Relaxed point defects in Zr4SiFe7 (P-3m1)

Each is one defect in a periodic cell, named by the atoms that it adds and removes. Nearby atoms may have rearranged, and its site needn't be the most stable one. Unless it was free, the lattice is the bulk crystal's, which may come from another functional.

One Zr vacancy (Fe28Si4Zr15, net moment 51.6 μB), relaxed in r2SCAN:
47
Lattice="0 -8.666 8.2454 -5.0033 8.666 0 0 -17.332 0" pbc="T T T"
Si -2.442 -4.301 0.006
Si 0 -0.068 0.013
Si -2.561 4.365 0.006
Zr -2.482 -10.1 0.485
Zr 0 -5.803 0.475
Zr -2.521 -1.434 0.485
Fe 0 -18.799 2.094
Fe -1.25 -16.636 2.084
Fe -2.522 -14.433 2.073
Fe -3.773 -12.264 2.085
Fe -1.27 -12.265 2.074
Fe 0 -10.132 2.068
Fe -3.753 -7.97 2.084
Fe -1.27 -7.935 2.069
Fe -2.481 -5.767 2.073
Fe -3.733 -3.599 2.074
Fe -1.231 -3.598 2.085
Fe -3.733 0.731 2.069
Zr 0 -14.448 3.402
Zr -2.505 -10.105 3.613
Zr 0 -5.78 3.595
Zr -2.499 -1.439 3.613
Fe 0 -17.334 4.144
Fe -2.499 -12.995 4.115
Fe 0 -8.671 4.113
Fe -2.504 -4.329 4.115
Zr 0 -11.573 4.631
Zr 0 -20.22 4.685
Zr -2.482 -15.878 4.668
Zr -2.521 -7.212 4.668
Fe -3.758 -13.73 6.128
Fe 0 -7.217 6.127
Fe -1.245 -5.064 6.128
Fe -1.26 -18.056 6.207
Fe 0 -15.876 6.194
Fe -1.237 -13.732 6.159
Fe -2.503 -11.542 6.176
Fe -3.744 -9.39 6.207
Fe -1.261 -9.391 6.174
Fe -3.766 -5.066 6.159
Fe -2.5 -2.876 6.176
Fe -3.742 -0.725 6.174
Zr 0 -11.554 7.733
Zr 0 -20.492 7.832
Zr -2.737 -15.756 7.829
Zr -2.267 -7.09 7.829
Si 0 -17.333 8.242

One Fe vacancy (Fe27Si4Zr16, net moment 45.5 μB), relaxed in r2SCAN:
47
Lattice="0 -8.666 8.2454 -5.0033 8.666 0 0 -17.332 0" pbc="T T T"
Si 0 -17.33 0.041
Si -2.5 -12.999 0
Si -2.504 -4.333 0
Zr 0 -14.448 0.514
Zr -2.504 -10.106 0.521
Zr 0 -5.779 0.505
Zr -2.499 -1.44 0.521
Fe 0 -18.792 2.115
Fe -1.266 -16.601 2.112
Fe -2.496 -14.458 2.07
Fe -3.76 -12.267 2.07
Fe -1.245 -12.274 2.074
Fe 0 -10.113 2.065
Fe -3.737 -7.935 2.112
Fe -1.261 -7.943 2.06
Fe -2.507 -5.792 2.07
Fe -3.758 -3.608 2.074
Fe -1.243 -3.601 2.07
Fe -3.742 0.723 2.06
Zr 0 -14.421 3.613
Zr -2.483 -10.12 3.615
Zr 0 -5.778 3.601
Zr -2.521 -1.454 3.615
Fe -2.502 -12.999 4.123
Fe 0 -8.666 4.123
Fe -2.502 -4.333 4.123
Zr 0 -20.243 4.633
Zr -2.521 -15.878 4.631
Zr 0 -11.554 4.645
Zr -2.483 -7.212 4.631
Fe -1.266 -18.063 6.134
Fe 0 -15.872 6.131
Fe -3.737 -9.397 6.134
Fe -3.758 -13.724 6.172
Fe -1.243 -13.731 6.175
Fe -2.507 -11.54 6.175
Fe -1.261 -9.389 6.185
Fe 0 -7.219 6.18
Fe -3.76 -5.065 6.175
Fe -1.245 -5.058 6.172
Fe -2.496 -2.874 6.175
Fe -3.742 -0.723 6.185
Zr 0 -20.216 7.731
Zr -2.499 -15.892 7.724
Zr 0 -11.553 7.74
Zr -2.504 -7.226 7.724
Si 0 -17.334 8.204

One Si vacancy (Fe28Si3Zr16, net moment 48.3 μB), relaxed in r2SCAN:
47
Lattice="0 -8.666 8.2454 -5.0033 8.666 0 0 -17.332 0" pbc="T T T"
Si 0 -8.666 0
Si -2.502 -4.333 0
Si -2.502 4.333 0
Zr 0 -14.418 0.498
Zr -2.477 -10.122 0.502
Zr 0 -5.779 0.515
Zr -2.526 -1.456 0.502
Fe 0 -18.775 2.024
Fe -1.249 -16.612 2.025
Fe -3.754 -7.946 2.025
Fe -2.497 -14.456 2.07
Fe -3.759 -12.267 2.07
Fe -1.244 -12.273 2.071
Fe 0 -10.116 2.078
Fe -1.261 -7.943 2.079
Fe -2.506 -5.79 2.07
Fe -3.759 -3.607 2.071
Fe -1.244 -3.601 2.07
Fe -3.743 0.723 2.079
Zr 0 -14.437 3.598
Zr -2.498 -10.114 3.603
Zr 0 -5.774 3.607
Zr -2.505 -1.448 3.603
Fe 0 -17.33 4.085
Fe -2.497 -12.999 4.123
Fe -2.506 -4.333 4.123
Fe 0 -8.668 4.16
Zr 0 -20.224 4.638
Zr -2.498 -15.884 4.643
Zr 0 -11.561 4.647
Zr -2.505 -7.218 4.643
Fe -1.261 -18.055 6.166
Fe 0 -15.882 6.167
Fe -3.759 -13.731 6.175
Fe -1.244 -13.725 6.175
Fe -2.497 -11.542 6.175
Fe -3.743 -9.389 6.166
Fe -1.249 -9.386 6.22
Fe 0 -7.223 6.221
Fe -3.759 -5.059 6.175
Fe -1.244 -5.065 6.175
Fe -2.506 -2.876 6.175
Fe -3.754 -0.72 6.22
Zr 0 -20.219 7.73
Zr -2.477 -15.876 7.743
Zr 0 -11.58 7.747
Zr -2.526 -7.21 7.743
